Relaxed point defects in Y5Sn4 (Pnma)

Each is one defect in a periodic cell, named by the atoms that it adds and removes. Nearby atoms may have rearranged, and its site needn't be the most stable one. Unless it was free, the lattice is the bulk crystal's, which may come from another functional.

One interstitial H atom (HSn16Y20), relaxed in r2SCAN with the lattice free:
37
Lattice="-0.4155 15.4777 -0.008 -7.6149 -15.2618 0.0181 0.4053 -15.4819 8.2054" pbc="T T T"
Sn -6.062 -8.23 0.254
Sn -6.605 0.804 0.262
Sn -3.696 4.002 0.954
Sn -6.527 -3.577 1.174
Y -1.298 1.984 1.342
Y -1.224 5.914 1.265
Y -4.077 -5.999 1.439
Y -4.063 -1.375 1.452
Y -0.474 9.328 2.597
Y -4.943 -13.371 2.692
Y -4.835 -9.454 2.792
Y -0.003 -1.438 2.785
Sn -2.489 -3.716 2.89
Sn -7.316 -11.384 3.115
Sn -2.063 -8.32 3.814
Sn -2.677 0.782 3.764
Y -2.209 -11.464 4.072
Y -5.425 -3.726 4.087
Sn -5.589 -6.899 4.346
Sn -4.899 -15.952 4.371
Sn -0.328 -3.989 5.03
H -0.291 -0.86 5.049
Sn -5.15 -11.51 5.287
Y -2.843 -5.782 5.395
Y -2.526 -1.774 5.441
Y -7.164 -24.565 5.549
Y -7.641 -13.888 5.544
Y -6.47 -17.175 6.679
Y -3.603 -13.854 6.717
Y -3.56 -9.211 6.728
Y -6.383 -21.158 6.926
Sn -1.111 -11.635 6.955
Sn -3.957 -19.139 7.171
Sn -1.576 -7.014 7.92
Sn -1.066 -16.103 8.02
Y -5.799 -26.869 8.185
Y -1.449 -3.854 8.171

One Y vacancy (Sn32Y39), relaxed in r2SCAN:
71
Lattice="-8.0944 0 8.15 0 0 16.2999 -16.1888 15.5097 16.2999" pbc="T T T"
Sn -2.334 0.683 3.763
Y -3.961 1.53 6.742
Sn -6.406 0.549 8.479
Y -9.027 1.935 9.426
Y -9.027 5.82 9.426
Y -5.149 1.894 10.851
Sn -7.555 3.877 11.395
Sn -10.429 7.072 11.913
Sn -2.365 0.681 11.977
Y -10.541 3.877 12.22
Sn -5.42 3.877 13.407
Y -11.177 9.598 13.505
Y -7.943 1.502 13.703
Y -7.943 6.253 13.703
Y -3.872 1.514 14.84
Y -12.055 6.225 14.892
Sn -9.506 3.877 15.159
Sn -12.777 11.632 15.311
Sn -9.893 8.412 16.004
Y -6.455 3.877 16.362
Sn -6.406 0.67 16.593
Sn -14.5 7.206 16.629
Sn -11.654 3.877 17.187
Sn -14.923 11.632 17.492
Y -9.177 1.854 17.621
Y -9.177 5.901 17.621
Y -12.431 9.308 17.742
Y -16.441 9.257 18.913
Y -16.441 14.008 18.913
Y -13.243 5.861 19.001
Y -5.107 1.855 19.104
Sn -18.973 11.632 19.193
Sn -7.55 3.877 19.445
Sn -10.459 7.073 20.127
Y -10.529 3.877 20.332
Y -13.869 11.632 20.408
Sn -13.909 8.395 20.668
Sn -16.827 11.632 21.339
Sn -5.46 3.877 21.589
Y -11.172 9.618 21.7
Y -19.271 13.666 21.655
Y -7.901 1.56 21.917
Y -7.901 6.195 21.917
Y -11.967 6.241 22.99
Y -15.219 9.622 23.148
Y -15.219 13.642 23.148
Sn -9.564 3.877 23.26
Sn -12.779 11.632 23.489
Sn -9.872 8.396 24.2
Sn -17.987 14.853 24.154
Y -17.924 11.632 24.411
Sn -14.501 7.085 24.743
Sn -11.575 3.877 25.435
Sn -14.939 11.632 25.638
Y -12.429 9.287 25.91
Y -20.525 13.956 25.892
Y -16.492 9.287 27.079
Y -16.492 13.978 27.079
Y -13.201 5.9 27.254
Sn -18.971 11.632 27.349
Y -13.876 11.632 28.549
Sn -13.962 8.424 28.803
Sn -22.003 14.869 28.818
Sn -16.842 11.632 29.489
Y -19.266 13.646 29.85
Y -15.231 9.65 31.284
Y -15.231 13.615 31.284
Sn -17.966 14.869 32.35
Y -17.92 11.632 32.583
Y -20.523 13.978 34.06
Sn -22.057 14.841 36.953

One Sn vacancy (Sn31Y40), relaxed in r2SCAN:
71
Lattice="-8.0944 0 8.15 0 0 16.2999 -16.1888 15.5097 16.2999" pbc="T T T"
Sn -2.195 0.745 3.813
Y -3.781 1.591 6.706
Y -6.435 3.877 8.093
Sn -6.359 0.713 8.395
Y -9.136 1.825 9.334
Y -9.136 5.93 9.334
Y -5.179 1.893 10.951
Sn -2.374 0.678 11.946
Sn -10.29 7.01 11.963
Y -10.311 3.877 12.149
Sn -5.527 3.877 13.362
Y -11.166 9.584 13.505
Y -7.881 1.418 13.865
Y -7.881 6.336 13.865
Y -3.86 1.56 14.819
Y -11.876 6.164 14.856
Sn -9.387 3.877 15.111
Sn -12.781 11.632 15.296
Sn -9.876 8.41 16.024
Y -6.424 3.877 16.334
Sn -14.454 7.042 16.545
Sn -6.355 0.653 16.6
Sn -11.61 3.877 17.285
Sn -14.926 11.632 17.47
Y -9.137 1.882 17.619
Y -9.137 5.872 17.619
Y -12.433 9.281 17.733
Y -16.478 9.309 18.925
Y -16.478 13.956 18.925
Y -5.008 1.859 19.07
Y -13.274 5.862 19.101
Sn -18.976 11.632 19.19
Sn -7.492 3.877 19.393
Sn -10.468 7.077 20.096
Y -10.528 3.877 20.306
Y -13.877 11.632 20.392
Sn -13.944 8.429 20.648
Sn -16.839 11.632 21.351
Sn -5.309 3.877 21.51
Y -11.187 9.637 21.658
Y -19.26 13.681 21.655
Y -7.86 1.568 21.756
Y -7.86 6.187 21.756
Y -11.954 6.194 22.969
Sn -9.424 3.877 23.208
Y -15.222 9.653 23.156
Y -15.222 13.612 23.156
Sn -12.785 11.632 23.461
Sn -9.93 8.442 24.17
Sn -17.971 14.855 24.174
Y -17.931 11.632 24.418
Sn -14.449 7.102 24.75
Sn -11.531 3.877 25.421
Sn -14.962 11.632 25.656
Y -12.466 9.35 25.873
Y -20.527 13.983 25.883
Y -16.502 9.305 27.091
Y -16.502 13.959 27.091
Y -13.102 5.896 27.22
Sn -18.997 11.632 27.321
Y -13.873 11.632 28.556
Sn -13.922 8.41 28.788
Sn -22.039 14.835 28.798
Sn -16.827 11.632 29.507
Y -19.282 13.627 29.808
Y -15.233 9.604 31.298
Y -15.233 13.66 31.298
Sn -18.025 14.822 32.32
Y -17.924 11.632 32.568
Y -20.561 13.914 34.022
Sn -22.017 14.855 36.938
